Relaxed point defects in CdSb2O6 (P321)

Each is one defect in a periodic cell, named by the atoms that it adds and removes. Nearby atoms may have rearranged, and its site needn't be the most stable one. Unless it was free, the lattice is the bulk crystal's, which may come from another functional.

Sb in place of one O atom (Cd9O53Sb19, charge +2, atomic moments summing to 0.8 μB), loosely relaxed in r2SCAN:
81
Lattice="8.922 0 -4.8653 -4.461 7.7267 -4.8653 4.461 7.7267 4.8653" pbc="T T T"
O 1.496 9.531 -6.355
O 4.414 4.374 -6.265
O -0.331 6.785 -6.205
O 7.465 9.377 -6.224
O 6.075 12.337 -6.196
O 5.816 6.954 -6.045
O 4.413 9.374 -6.037
O 3.077 6.893 -5.936
Cd 6.19 4.91 -5.185
Cd 1.149 7.796 -4.889
Sb 4.471 7.785 -4.867
Cd 6.137 10.638 -4.838
O 5.854 8.665 -3.858
O 7.478 0.937 -3.786
O 3.075 8.47 -3.669
O -3.092 8.553 -3.689
O 8.892 13.92 -3.681
O 1.548 10.601 -3.574
O 8.91 3.448 -3.451
O 3.172 3.712 -3.507
O 7.447 5.835 -3.521
O -1.522 6.035 -3.451
O 1.428 5.961 -3.52
O 4.534 6.103 -3.526
O -0.351 8.62 -3.49
O 8.584 8.751 -3.452
O 4.349 11.214 -3.523
O 7.715 11.474 -3.522
O 5.959 13.73 -3.473
O 5.991 3.538 -3.308
Sb 4.392 2.569 -2.46
Sb -0.059 5.151 -2.45
Sb 9.042 5.169 -2.453
Sb 8.998 10.414 -2.451
Sb 7.608 2.348 -2.443
Sb 2.95 5.385 -2.427
Sb -1.796 7.731 -2.436
Sb 3.122 10.035 -2.436
Sb -0.014 10.229 -2.4
Sb 4.477 12.89 -2.426
Sb 7.561 13.166 -2.44
Sb 7.101 8.049 -2.313
Sb 6.04 5.348 -2.101
O 7.66 4.1 -1.357
O 1.501 4.605 -1.364
O 8.612 6.754 -1.418
O 1.516 9.485 -1.352
O 10.465 9.565 -1.367
O 3.132 11.808 -1.449
O 0.004 11.96 -1.382
O 6.043 12.357 -1.379
O 3.036 1.676 -1.345
O -1.151 3.972 -1.338
O 4.281 4.236 -1.328
O -0.387 6.755 -1.338
O 7.63 9.649 -1.268
O 0.054 1.588 -1.217
O 3.044 6.875 -1.164
O 4.494 9.338 -1.216
O 11.991 6.916 -1.144
O 1.406 14.658 -1.147
Cd 10.046 7.716 -0.062
Sb -0.006 0.03 -0.01
Cd 1.678 2.871 0.023
Cd 1.096 7.735 0.019
Sb 4.451 7.73 0.031
Cd 6.076 10.637 0.001
Cd 1.648 12.612 -0.005
Cd 6.036 4.824 0.626
O 3.06 8.547 1.133
O 5.925 8.531 1.158
O 4.443 6.15 1.289
O 7.561 6.14 1.34
O 4.377 11.195 1.335
O 3.248 3.661 1.391
O 1.576 5.943 1.362
O 8.618 8.691 1.354
O 1.645 10.884 1.361
Sb 3.152 10.037 2.416
Sb 3.144 5.36 2.5
Sb 7.169 7.741 2.473

Sb in place of one O atom (Cd9O53Sb19, charge +4, atomic moments summing to 0.9 μB), loosely relaxed in r2SCAN:
81
Lattice="8.922 0 -4.8653 -4.461 7.7267 -4.8653 4.461 7.7267 4.8653" pbc="T T T"
O 4.39 4.191 -6.208
O 7.408 9.449 -6.228
O 1.499 9.524 -6.197
O 5.745 6.878 -6.062
O 2.977 6.954 -5.963
O 4.394 9.232 -6.049
Sb 7.196 12.714 -5.055
Cd 6.093 4.802 -4.906
Cd 5.871 10.358 -4.878
Sb 4.412 7.672 -4.805
Cd 1.06 7.759 -4.809
O 8.627 13.664 -3.839
O 7.501 0.776 -3.708
O 4.402 6.065 -3.713
O -3.111 8.465 -3.661
O 5.833 8.484 -3.708
O 3.043 8.558 -3.688
O 7.355 6.076 -3.561
O 8.576 8.678 -3.587
O 6.06 3.124 -3.456
O 8.892 3.376 -3.492
O 3.211 3.674 -3.47
O 1.48 5.975 -3.45
O -1.469 6.07 -3.45
O -0.396 8.665 -3.453
O 1.518 10.891 -3.482
O 4.363 11.22 -3.515
O 7.577 11.419 -3.452
O 6.047 13.635 -3.481
Sb 8.751 5.145 -2.643
Sb 7.185 7.759 -2.477
Sb 3.062 10.091 -2.457
Sb 8.965 10.261 -2.488
Sb 7.55 2.275 -2.426
Sb 4.457 2.595 -2.389
Sb -0.017 5.158 -2.41
Sb 3.084 5.375 -2.41
Sb -1.801 7.71 -2.371
Sb -0.028 10.282 -2.425
Sb 4.4 12.888 -2.422
Sb 7.54 13.096 -2.131
O 8.69 6.73 -1.482
O 10.456 9.488 -1.455
O 3.023 1.645 -1.351
O -1.263 4.02 -1.386
O 7.544 9.398 -1.403
O 1.478 9.534 -1.373
O 3.175 11.781 -1.395
O 4.111 14.511 -1.372
O 7.84 4.013 -1.345
O 4.391 4.284 -1.338
O 1.559 4.619 -1.344
O -0.386 6.773 -1.306
O -0.097 12.038 -1.31
O 5.953 12.341 -1.306
O -0.028 1.597 -1.209
O 5.926 6.97 -1.239
O 4.454 9.412 -1.22
O 1.332 14.646 -1.195
O 3.094 6.885 -1.111
O 11.918 6.841 -1.05
Cd 1.646 2.824 -0.069
Cd 6.239 4.83 -0.107
Cd 1.168 7.758 -0.079
Sb 4.539 7.813 -0.124
Sb 0.002 0.067 -0.01
Cd 9.967 7.905 -0.001
Cd 6.16 10.586 0.045
Cd 1.788 12.641 -0.004
O 4.734 6.147 0.952
O 5.881 8.568 1.124
O 1.363 5.822 1.221
O 3.122 8.439 1.171
O 3.195 3.636 1.333
O 7.524 6.097 1.321
O 1.562 10.841 1.295
O 4.383 11.207 1.332
O 8.584 8.705 1.393
Sb 3.226 5.518 1.9
Sb 7.142 7.743 2.415
Sb 3.133 10.066 2.359

Sb in place of one O atom (Cd9O53Sb19, charge +6, atomic moments summing to 0.8 μB), loosely relaxed in r2SCAN:
81
Lattice="8.922 0 -4.8653 -4.461 7.7267 -4.8653 4.461 7.7267 4.8653" pbc="T T T"
O 4.413 4.264 -6.295
O 7.482 9.378 -6.284
O 1.517 9.567 -6.202
O -0.419 6.865 -6.126
O 3.032 6.979 -6.101
O 5.829 6.959 -6.053
O 4.46 9.429 -5.97
Cd 6.041 4.831 -4.96
Sb 4.433 7.715 -4.895
Cd 1.164 7.804 -4.794
Cd 6.321 10.371 -4.824
Sb 4.547 12.822 -4.802
O -3.057 8.508 -3.752
O 7.558 0.767 -3.707
O 4.446 6.138 -3.727
O 3.071 8.581 -3.733
O 5.785 8.56 -3.693
O 8.889 13.84 -3.727
O 3.299 3.699 -3.564
O 7.358 6.179 -3.57
O 8.916 3.381 -3.46
O -1.437 6.036 -3.505
O 1.485 5.959 -3.511
O 8.587 8.6 -3.472
O -0.37 8.709 -3.544
O 1.599 10.888 -3.457
O 7.622 11.417 -3.49
O 6.14 3.159 -3.447
O 4.457 11.315 -3.408
O 5.823 13.661 -3.426
Sb 8.79 5.192 -2.861
Sb 4.484 2.6 -2.457
Sb 3.088 5.404 -2.479
Sb -1.766 7.698 -2.47
Sb 8.948 10.299 -2.476
Sb 7.582 2.225 -2.428
Sb 0.003 5.155 -2.424
Sb 7.057 7.841 -2.445
Sb 3.07 10.013 -2.408
Sb -0.016 10.286 -2.446
Sb 7.626 13.134 -2.416
Sb 4.452 12.868 -1.937
O 3.031 1.704 -1.415
O -1.233 4.037 -1.362
O 4.332 4.265 -1.399
O 1.586 4.642 -1.359
O -0.338 6.788 -1.355
O 1.475 9.483 -1.395
O 10.451 9.57 -1.418
O 7.792 4.202 -1.335
O 8.799 6.561 -1.327
O 7.542 9.394 -1.346
O -0.13 11.971 -1.317
O 1.353 14.587 -1.286
O -0.021 1.559 -1.199
O 3.113 6.915 -1.17
O 4.52 9.366 -1.24
O 3.149 11.684 -1.237
O 6.145 12.372 -1.237
O 11.927 6.783 -1.112
O 5.963 6.914 -1.141
Cd 1.712 2.843 -0.066
Sb 4.487 7.775 -0.068
Cd 5.883 4.747 -0.049
Cd 1.185 7.743 -0.048
Cd 10.158 8.032 0.001
Cd 6.189 10.558 0.084
Cd 1.579 12.577 0.093
O 4.598 6.164 1.103
O 3.11 8.495 1.149
O 5.912 8.511 1.107
O 7.684 5.878 1.332
O 1.575 10.761 1.288
O 3.188 3.735 1.404
O 8.631 8.632 1.389
O 4.424 11.187 1.354
O 1.584 5.869 1.501
Sb 3.358 5.472 2.357
Sb 7.137 7.795 2.439
Sb 3.145 10.075 2.382
Sb 4.49 7.71 4.829

Sb in place of one Cd atom (Cd8O54Sb19, charge +3), loosely relaxed in r2SCAN:
81
Lattice="8.922 0 -4.8653 -4.461 7.7267 -4.8653 4.461 7.7267 4.8653" pbc="T T T"
O 4.408 4.285 -6.249
O 6.048 12.313 -6.244
O -0.087 6.887 -6.07
O 5.827 6.892 -6.061
O 1.467 9.334 -6.133
O 4.478 9.313 -6.013
O 2.934 6.958 -5.923
Sb 1.279 7.725 -4.868
Sb 4.516 7.719 -4.864
Cd 6.161 10.576 -4.894
Cd 6.134 4.788 -4.836
O 2.933 8.504 -3.815
O 7.548 0.8 -3.663
O 4.459 6.117 -3.73
O -3.023 8.534 -3.741
O 5.839 8.537 -3.688
O -0.092 8.574 -3.682
O 8.915 13.873 -3.655
O -1.466 6.039 -3.566
O 1.469 6.124 -3.6
O 8.831 3.451 -3.485
O 3.215 3.708 -3.503
O 7.459 6.031 -3.463
O 8.573 8.653 -3.514
O 1.634 10.87 -3.547
O 7.679 11.384 -3.515
O 6.034 3.049 -3.376
O 4.426 11.177 -3.445
O 5.963 13.684 -3.445
Sb -0.052 5.147 -2.488
Sb -1.804 7.667 -2.487
Sb 0.035 10.32 -2.541
Sb 7.577 13.073 -2.457
Sb 7.611 2.315 -2.409
Sb 4.415 2.591 -2.391
Sb 8.914 5.138 -2.405
Sb 3.154 5.414 -2.439
Sb 7.166 7.714 -2.418
Sb 3.109 10.116 -2.4
Sb 8.926 10.28 -2.438
Sb 4.515 12.864 -2.352
O -1.396 9.355 -1.57
O 1.568 4.686 -1.494
O -1.247 4.051 -1.38
O 4.41 4.286 -1.357
O -0.342 6.792 -1.441
O 7.496 9.384 -1.368
O 1.486 9.503 -1.435
O 10.428 9.514 -1.36
O -0.071 11.971 -1.433
O 2.987 1.709 -1.326
O 7.677 4.003 -1.323
O 8.578 6.757 -1.327
O 3.225 11.812 -1.309
O 6.088 12.34 -1.31
O -0.012 1.609 -1.17
O 3.061 6.935 -1.206
O 5.85 6.934 -1.155
O 12.011 6.883 -1.153
O 4.439 9.317 -1.205
O 1.45 14.656 -1.129
Cd 1.573 2.956 -0.033
Cd 6.176 4.943 0.017
Cd 1.124 7.716 -0.012
Sb 4.442 7.725 -0.002
Cd 10.067 7.731 0.004
Cd 6.138 10.547 0.005
Cd 1.566 12.538 -0.006
O 4.445 6.115 1.149
O 3.057 8.542 1.143
O 5.851 8.522 1.163
O 3.219 3.657 1.286
O 1.482 5.92 1.361
O 8.594 8.673 1.43
O 1.573 10.812 1.358
O 4.403 11.179 1.35
O 7.544 6.099 1.557
Sb 3.1 5.376 2.406
Sb 3.106 10.054 2.421
Sb 7.123 7.792 2.467
Sb 4.459 7.731 4.857

Sb in place of one Cd atom (Cd8O54Sb19, charge +1), loosely relaxed in r2SCAN:
81
Lattice="8.922 0 -4.8653 -4.461 7.7267 -4.8653 4.461 7.7267 4.8653" pbc="T T T"
O 4.406 4.257 -6.25
O 7.493 9.373 -6.298
O 7.663 4.029 -6.223
O -0.268 6.806 -6.203
O 1.491 9.431 -6.249
O 6.044 12.318 -6.236
O 3.042 6.897 -5.996
O 5.851 6.897 -6.044
O 4.457 9.312 -6.031
Cd 6.114 4.83 -4.854
Sb 1.172 7.709 -4.877
Sb 4.496 7.711 -4.864
Cd 6.131 10.57 -4.883
O 7.547 0.792 -3.699
O 4.442 6.104 -3.709
O -3.039 8.503 -3.72
O 3.036 8.535 -3.747
O 5.86 8.512 -3.694
O 8.921 13.833 -3.696
O 6.042 3.076 -3.491
O 8.861 3.441 -3.496
O 3.197 3.671 -3.512
O -1.425 6.037 -3.51
O 1.488 5.988 -3.487
O 7.475 6.033 -3.477
O -0.271 8.622 -3.547
O 8.589 8.648 -3.507
O 1.588 10.821 -3.523
O 4.412 11.16 -3.482
O 7.666 11.377 -3.506
O 5.966 13.669 -3.477
Sb 4.447 2.565 -2.462
Sb 0.006 10.305 -2.458
Sb 7.593 2.32 -2.446
Sb -0.017 5.124 -2.417
Sb 8.923 5.134 -2.421
Sb 3.124 5.374 -2.425
Sb -1.775 7.691 -2.443
Sb 7.168 7.708 -2.423
Sb 3.111 10.066 -2.422
Sb 8.925 10.279 -2.443
Sb 4.476 12.852 -2.427
Sb 7.582 13.083 -2.449
O 3.034 1.658 -1.372
O 7.671 4.019 -1.363
O 4.412 4.252 -1.388
O 1.58 4.609 -1.385
O -0.332 6.772 -1.375
O 7.49 9.382 -1.375
O 1.492 9.484 -1.403
O 10.427 9.486 -1.382
O 3.213 11.777 -1.356
O -0.063 11.986 -1.393
O 8.593 6.76 -1.35
O 6.047 12.347 -1.346
O -0.008 1.59 -1.172
O 3.069 6.901 -1.175
O 5.861 6.918 -1.158
O 12.005 6.885 -1.165
O 4.445 9.314 -1.176
O 1.429 14.644 -1.155
Cd 1.642 2.86 -0.013
Cd 6.131 4.866 -0.004
Cd 1.146 7.713 0
Sb 4.453 7.709 -0.004
Cd 10.083 7.711 -0.01
Cd 6.108 10.568 -0.017
Cd 1.636 12.561 0.003
Sb 0.007 15.435 -0.01
O 4.448 6.101 1.157
O 3.069 8.527 1.153
O 5.854 8.514 1.153
O 3.213 3.656 1.339
O 1.495 5.931 1.374
O 7.494 6.044 1.418
O 8.594 8.647 1.362
O 1.578 10.814 1.357
O 4.403 11.165 1.38
Sb 3.104 5.372 2.42
Sb 7.142 7.73 2.419
Sb 3.109 10.043 2.426

Sb in place of one Cd atom (Cd17O108Sb37, charge +2, atomic moments summing to 0.9 μB), relaxed in r2SCAN:
162
Lattice="8.922 0 -9.7307 -4.461 7.7267 -9.7307 4.461 7.7267 9.7307" pbc="T T T"
O 5.863 6.931 -15.759
O 4.45 9.339 -15.758
O 3.071 6.911 -15.745
Cd 6.107 4.856 -14.592
Cd 1.152 7.737 -14.595
Sb 4.457 7.733 -14.599
Cd 6.135 10.58 -14.621
O 5.865 8.528 -13.455
O 4.441 6.135 -13.411
O 3.073 8.538 -13.41
Sb 7.577 2.342 -12.171
Sb 3.113 5.361 -12.18
Sb 7.171 7.734 -12.19
Sb -1.793 7.778 -12.151
Sb 3.144 10.065 -12.165
Sb 7.566 13.119 -12.179
O 7.683 4.053 -11.102
O 4.407 4.286 -11.116
O 1.473 9.393 -11.056
O 7.475 9.405 -11.137
O 6.042 12.344 -11.096
O -0.173 6.863 -10.984
O 5.842 6.926 -10.929
O 4.453 9.334 -10.882
O 2.976 6.942 -10.821
Cd 6.141 4.855 -9.739
Sb 1.232 7.736 -9.735
Sb 4.512 7.733 -9.736
Cd 6.137 10.608 -9.729
O 2.976 8.529 -8.651
O 7.549 0.83 -8.565
O 4.449 6.128 -8.594
O -3.02 8.53 -8.595
O 8.918 13.86 -8.557
O 5.84 8.54 -8.545
O -0.173 8.607 -8.485
O 6.036 3.119 -8.367
O 3.206 3.709 -8.378
O -1.448 6.051 -8.397
O 1.475 6.077 -8.416
O 8.583 8.672 -8.374
O 1.609 10.849 -8.411
O 7.678 11.413 -8.368
O 8.848 3.464 -8.34
O 7.475 6.059 -8.342
O 4.407 11.18 -8.338
O 5.964 13.686 -8.342
Sb 0.028 10.333 -7.362
Sb 7.564 2.348 -7.29
Sb 4.458 2.586 -7.312
Sb -0.033 5.147 -7.319
Sb 8.92 5.158 -7.276
Sb 3.146 5.405 -7.303
Sb -1.789 7.692 -7.321
Sb 7.171 7.729 -7.285
Sb 3.111 10.105 -7.28
Sb 8.921 10.302 -7.305
Sb 4.469 12.896 -7.275
Sb 7.573 13.12 -7.293
O -1.406 9.383 -6.373
O 1.576 4.666 -6.307
O -0.32 6.801 -6.281
O 1.49 9.498 -6.289
O -0.043 12 -6.277
O 3.014 1.697 -6.249
O 5.954 1.794 -6.235
O -1.257 4.061 -6.239
O 7.667 4.054 -6.214
O 4.403 4.285 -6.243
O 10.512 4.602 -6.24
O 8.598 6.789 -6.215
O 7.478 9.407 -6.245
O 10.424 9.507 -6.249
O 3.202 11.8 -6.213
O 8.864 12.005 -6.247
O 6.041 12.351 -6.215
O 4.13 14.524 -6.207
O 3.075 6.932 -6.06
O 4.44 9.332 -6.053
O 5.854 6.934 -6.035
Cd 1.636 2.899 -4.898
Cd 1.157 7.729 -4.875
Sb 4.464 7.729 -4.866
Cd 10.083 7.731 -4.867
Cd 6.11 10.587 -4.871
Cd 6.116 4.851 -4.849
Cd 1.658 12.623 -4.844
O 4.436 6.111 -3.721
O 5.865 8.519 -3.709
O 3.076 8.562 -3.72
O 4.141 0.938 -3.461
O 8.87 3.45 -3.487
O -0.058 3.46 -3.496
O 3.197 3.678 -3.511
O 1.501 5.95 -3.507
O 7.471 6.037 -3.473
O 10.417 5.952 -3.487
O -1.439 6.06 -3.507
O -0.33 8.681 -3.541
O 8.601 8.662 -3.506
O 10.502 10.84 -3.506
O 1.592 10.858 -3.509
O 4.415 11.196 -3.462
O -1.249 11.41 -3.53
O 7.666 11.393 -3.504
O 6.037 3.079 -3.435
O 5.955 13.693 -3.446
O 3.055 13.811 -3.366
Sb 0 10.308 -2.467
Sb 4.425 2.593 -2.429
Sb -0.001 5.16 -2.44
Sb 8.924 5.151 -2.421
Sb 3.105 5.401 -2.44
Sb 7.167 7.726 -2.438
Sb 3.111 10.075 -2.432
Sb 8.931 10.293 -2.445
Sb 4.489 12.864 -2.374
O 7.67 4.028 -1.353
O 4.406 4.279 -1.382
O 1.577 4.634 -1.374
O -0.333 6.795 -1.377
O 8.59 6.779 -1.354
O 7.49 9.4 -1.385
O 1.495 9.514 -1.395
O 10.432 9.509 -1.381
O -0.071 12 -1.4
O 3.012 1.693 -1.346
O 3.217 11.796 -1.331
O 6.067 12.348 -1.32
O -0.003 1.607 -1.174
O 3.07 6.918 -1.173
O 5.857 6.947 -1.17
O 12.012 6.906 -1.165
O 4.443 9.344 -1.163
O 1.443 14.665 -1.138
Sb 0 0.006 -0.002
Cd 1.605 2.906 -0.003
Cd 6.133 4.912 -0.014
Cd 1.146 7.731 -0.003
Sb 4.454 7.732 -0.004
Cd 10.079 7.73 -0.003
Cd 6.131 10.554 0.006
Cd 1.604 12.562 -0.006
O 4.444 6.119 1.152
O 3.069 8.548 1.155
O 5.858 8.514 1.165
O 3.221 3.67 1.319
O 1.496 5.946 1.379
O 7.49 6.062 1.394
O 8.594 8.679 1.361
O 1.577 10.834 1.359
O 4.406 11.187 1.366
Sb 3.111 5.391 2.421
Sb 7.164 7.738 2.439
Sb 3.105 10.063 2.426
O 3.079 6.906 3.698
O 5.875 6.944 3.721
O 4.447 9.348 3.696
Sb 4.457 7.736 4.858
O 4.46 6.131 6.031
O 3.078 8.55 6.022
O 5.864 8.54 6.02

One Cd vacancy (Cd17O108Sb36, charge -2), loosely relaxed in r2SCAN:
161
Lattice="8.922 0 -9.7307 -4.461 7.7267 -9.7307 4.461 7.7267 9.7307" pbc="T T T"
O 3.07 6.912 -15.767
O 5.864 6.958 -15.768
O 4.433 9.345 -15.763
Cd 6.129 4.884 -14.62
Cd 1.158 7.728 -14.566
Sb 4.464 7.728 -14.601
Cd 6.105 10.581 -14.591
O 4.447 6.106 -13.464
O 3.08 8.559 -13.455
O 5.862 8.517 -13.427
Sb 7.562 2.348 -12.163
Sb 3.107 5.397 -12.162
Sb 7.564 13.106 -12.155
Sb -1.73 7.709 -12.136
Sb 7.141 7.726 -12.137
Sb 3.076 10.063 -12.144
O 7.653 4.059 -11.084
O 4.411 4.262 -11.127
O -0.347 6.788 -11.071
O 7.48 9.409 -11.103
O 1.506 9.539 -11.094
O 6.037 12.336 -11.083
O 3.091 6.902 -10.954
O 5.846 6.961 -10.871
O 4.427 9.344 -10.887
Sb 8.913 0.003 -9.729
Cd 6.086 4.894 -9.731
Sb 4.354 7.727 -9.727
Cd 6.088 10.564 -9.723
O 7.521 0.828 -8.572
O 4.427 6.113 -8.564
O -3.091 8.519 -8.563
O 5.846 8.496 -8.58
O 8.882 13.839 -8.576
O 3.091 8.554 -8.501
O 6.039 3.123 -8.374
O 3.207 3.658 -8.378
O 1.502 5.918 -8.357
O -0.349 8.665 -8.381
O 8.591 8.665 -8.375
O 7.657 11.398 -8.373
O 8.861 3.463 -8.342
O -1.493 6.025 -8.303
O 7.479 6.049 -8.345
O 1.587 10.885 -8.335
O 4.409 11.194 -8.337
O 5.954 13.681 -8.342
Sb 7.564 2.347 -7.298
Sb 4.457 2.586 -7.311
Sb 0.016 5.17 -7.311
Sb 8.918 5.162 -7.278
Sb 3.073 5.389 -7.312
Sb -1.734 7.745 -7.317
Sb 7.139 7.732 -7.311
Sb 3.107 10.061 -7.299
Sb 0 10.268 -7.342
Sb 8.915 10.299 -7.315
Sb 4.459 12.877 -7.275
Sb 7.563 13.113 -7.298
O 5.954 1.778 -6.254
O 4.39 4.281 -6.259
O 7.469 9.408 -6.254
O 10.416 9.504 -6.251
O -0.064 11.982 -6.251
O 8.864 11.999 -6.258
O 3.019 1.676 -6.249
O -1.243 4.054 -6.229
O 7.66 4.061 -6.224
O 1.569 4.596 -6.201
O 10.49 4.62 -6.211
O -0.334 6.778 -6.21
O 8.587 6.801 -6.227
O -1.449 9.414 -6.223
O 1.502 9.524 -6.231
O 3.22 11.779 -6.21
O 6.043 12.342 -6.221
O 4.144 14.521 -6.223
O 3.072 6.896 -6.002
O 5.864 6.941 -6.015
O 4.446 9.349 -5.997
Cd 6.092 4.866 -4.864
Cd 1.149 7.732 -4.88
Sb 4.451 7.73 -4.86
Cd 10.083 7.722 -4.871
Cd 1.649 12.582 -4.873
Cd 1.665 2.857 -4.842
Cd 6.096 10.6 -4.845
O 4.441 6.126 -3.687
O 5.864 8.515 -3.696
O 3.071 8.553 -3.69
O 4.13 0.95 -3.508
O 6.029 3.128 -3.521
O 8.855 3.448 -3.47
O -0.061 3.459 -3.469
O 3.218 3.671 -3.486
O 10.417 5.947 -3.476
O 1.495 5.957 -3.464
O -1.45 6.052 -3.463
O 7.481 6.053 -3.482
O -0.331 8.652 -3.487
O 8.6 8.664 -3.513
O 1.569 10.84 -3.499
O 10.504 10.844 -3.519
O 4.394 11.198 -3.462
O -1.263 11.396 -3.496
O 7.681 11.404 -3.524
O 5.96 13.656 -3.495
O 3.009 13.764 -3.497
Sb 8.92 10.308 -2.46
Sb 4.479 2.557 -2.407
Sb 8.916 5.143 -2.417
Sb -0.007 5.159 -2.406
Sb 3.109 5.373 -2.425
Sb 7.167 7.726 -2.433
Sb 3.111 10.084 -2.428
Sb -0.003 10.293 -2.442
Sb 4.462 12.912 -2.379
O 2.971 1.7 -1.415
O 7.667 4.072 -1.351
O 4.395 4.285 -1.367
O 8.601 6.789 -1.363
O 7.483 9.401 -1.39
O 1.499 9.502 -1.381
O 10.413 9.502 -1.394
O -0.063 11.994 -1.379
O 6.054 12.294 -1.391
O 1.568 4.618 -1.345
O -0.333 6.79 -1.34
O 3.199 11.772 -1.343
O -0.041 1.618 -1.156
O 3.073 6.902 -1.153
O 5.868 6.942 -1.154
O 11.983 6.906 -1.161
O 4.44 9.331 -1.157
O 1.37 14.664 -1.164
Cd 1.657 2.848 0.007
Cd 6.108 4.857 0.006
Cd 1.161 7.727 0.006
Sb 4.457 7.726 0.007
Cd 10.075 7.729 0.001
Cd 6.107 10.596 0.001
Cd 1.657 12.607 0.001
O 4.44 6.121 1.171
O 5.866 8.515 1.164
O 3.075 8.551 1.171
O 3.195 3.684 1.359
O 1.502 5.956 1.4
O 7.482 6.057 1.389
O 8.6 8.669 1.361
O 1.57 10.836 1.357
O 4.396 11.168 1.38
Sb 3.114 5.37 2.446
Sb 7.17 7.73 2.436
Sb 3.111 10.082 2.439
O 3.083 6.9 3.714
O 5.864 6.937 3.699
O 4.44 9.334 3.713
Sb 4.47 7.726 4.878
O 4.429 6.106 6.028
O 3.073 8.549 6.03
O 5.866 8.501 6.038
